Relaxed structures from a DFT study of the aqueous cleavage of the Y-O bond of YCl2(H2O)-OY(OH)2(H2O) (a cluster model of Y2O3) by H2O2 (keeping its O-O bond); 3 further explicit waters

They can include metastable forms and fragments. Learned potentials proposed many of the starting structures.

The reactants' complex (2 Cl, 14 H, 10 O and 2 Y atoms, singlet), relaxed in B3LYP-D4 in a continuum of water:
28
pbc="F F F"
O 3.087 -1.502 -2.191
Y 1.298 -1.163 -1.159
O -0.671 -2.208 -0.393
O 2.061 -2.031 0.863
O 0.974 0.85 -0.255
Y -0.221 0.974 1.763
O 0.691 -0.834 2.608
Cl -1.831 1.313 3.852
Cl 1.755 2.605 2.557
O -0.956 2.094 -1.628
O -1.843 0.966 -1.799
O -1.347 2.988 0.927
O -0.104 -0.656 -2.995
O -1.808 -0.094 0.529
H 3.787 -2.023 -2.598
H -0.561 -2.875 0.301
H 1.534 -1.584 1.648
H 3.005 -1.954 1.068
H 1.756 1.425 -0.225
H 0.339 -1.392 3.314
H -0.134 1.669 -1.236
H -1.217 -1.445 0.025
H -1.383 2.854 -0.051
H -2.262 3.135 1.212
H -0.868 -0.101 -2.67
H -0.483 -1.375 -3.524
H -1.904 0.557 -0.848
H -2.694 -0.194 0.905

The products' complex (2 Cl, 14 H, 10 O and 2 Y atoms, singlet), relaxed in B3LYP-D4 in a continuum of water:
28
pbc="F F F"
O -1.161 -1.318 -1.28
Y 0.923 -0.728 -1.6
O 1.783 -1.667 -3.283
O 0.154 1.228 -2.682
O 1.839 0.924 -0.215
Y -1.666 1.456 1.267
O 0.452 1.283 1.945
Cl -3.94 1.18 2.596
Cl -1.529 4.045 1.842
O -1.606 1.91 -0.906
O -2.603 0.828 -0.862
O 1.039 -1.2 2.472
O 1.862 -2.063 0.103
O -1.468 -0.93 1.328
H -1.6 -2.05 -1.734
H -1.358 -1.245 0.385
H -0.249 1.127 -3.557
H -0.571 1.579 -2.065
H 1.318 1.11 0.646
H 0.827 2.008 2.463
H 0.921 -0.2 2.404
H 2.635 -1.6 -3.732
H 1.411 -1.394 3.344
H 1.989 1.786 -0.631
H 1.745 -3.023 0.045
H 1.62 -1.802 1.038
H -2.089 -0.003 -1.148
H -0.676 -1.242 1.816

An intermediate (2 Cl, 14 H, 10 O and 2 Y atoms, singlet), relaxed in B3LYP-D4 in a continuum of water:
28
pbc="F F F"
O -1.333 -1.394 -1.452
Y 0.759 -0.761 -1.614
O 1.976 -1.444 -3.215
O 0.049 1.177 -2.77
O 0.823 0.753 0.083
Y -1.24 1.418 0.963
O -0.278 0.885 3.131
Cl -3.447 2.077 2.289
Cl -0.091 3.804 1.23
O -1.801 1.993 -1.144
O -2.649 0.82 -0.879
O 1.735 -0.665 2.115
O 1.475 -2.369 0.004
O -1.487 -0.97 1.175
H -1.793 -2.078 -1.957
H -1.489 -1.343 0.246
H -0.284 1.083 -3.675
H -0.708 1.565 -2.214
H 1.519 -0.051 1.35
H 0.007 1.608 3.71
H 0.513 0.307 3
H 2.778 -1.205 -3.694
H 2.647 -0.465 2.375
H 1.366 1.535 -0.097
H 2.236 -2.936 -0.197
H 1.664 -1.939 0.876
H -2.177 0.019 -1.283
H -0.772 -1.424 1.647

An intermediate (2 Cl, 14 H, 10 O and 2 Y atoms, singlet), relaxed in B3LYP-D4 in a continuum of water:
28
pbc="F F F"
O 3.791 -0.479 -1.038
Y 1.831 -0.69 -0.267
O 1.826 -0.901 2.092
O 0.943 -2.899 0.021
O 0.891 1.292 0.204
Y -1.141 1.391 1.189
O -1.783 2.398 -0.849
Cl -0.453 3.346 2.798
Cl -3.739 1.493 1.76
O -1.69 -0.644 -0.187
O -1.573 -1.857 0.594
O -0.297 1.607 -2.883
O 0.24 -0.762 -1.843
O -0.675 -0.363 2.481
H 4.176 -0.328 -1.91
H 0.866 -0.7 2.371
H 1.261 -3.416 0.778
H -0.017 -2.735 0.19
H -2.719 2.424 -1.102
H -1.268 2.131 -1.67
H -0.081 0.674 -2.576
H 2.382 -0.265 2.568
H -0.768 1.505 -3.723
H 1.025 1.96 -0.486
H -0.955 -0.745 -0.916
H 0.202 -1.524 -2.439
H -1.237 -1.459 1.47
H -1.036 -0.454 3.374

An intermediate (2 Cl, 14 H, 10 O and 2 Y atoms, singlet), relaxed in B3LYP-D4 in a continuum of water:
28
pbc="F F F"
O -1.282 -1.351 -1.485
Y 0.855 -0.859 -1.634
O 1.669 -1.686 -3.374
O 0.314 1.264 -2.595
O 0.869 0.831 0.196
Y -1.417 1.379 1.033
O -0.317 0.75 3.094
Cl -3.652 1.901 2.282
Cl -0.311 3.751 1.446
O -1.695 1.982 -1.098
O -2.607 0.835 -0.962
O 1.81 -0.69 2.134
O 1.703 -2.083 -0.005
O -1.502 -0.999 1.116
H -1.745 -2.029 -1.995
H -1.467 -1.336 0.17
H 0.07 1.263 -3.533
H -0.495 1.599 -2.086
H 1.364 0.423 0.966
H -0.011 1.459 3.681
H 0.475 0.189 2.907
H 2.127 -1.975 -4.169
H 2.716 -0.598 2.462
H 1.345 1.644 -0.044
H 2.248 -2.871 -0.13
H 1.837 -1.362 1.357
H -2.108 0.025 -1.328
H -0.794 -1.457 1.596

A reactant or product on its own (2 Cl, 3 H, 3 O and 1 Y atoms, singlet), relaxed in B3LYP-D4 in a continuum of water:
9
pbc="F F F"
O -1.278 0.706 -1.273
O -1.733 -0.697 -1.26
Y -0.145 -0.756 0.212
O 0.931 1.172 0.939
Cl -1.172 -1.857 2.296
Cl 1.518 -2.498 -0.688
H -0.834 0.8 -2.137
H 0.998 1.975 0.397
H 1.714 1.156 1.514
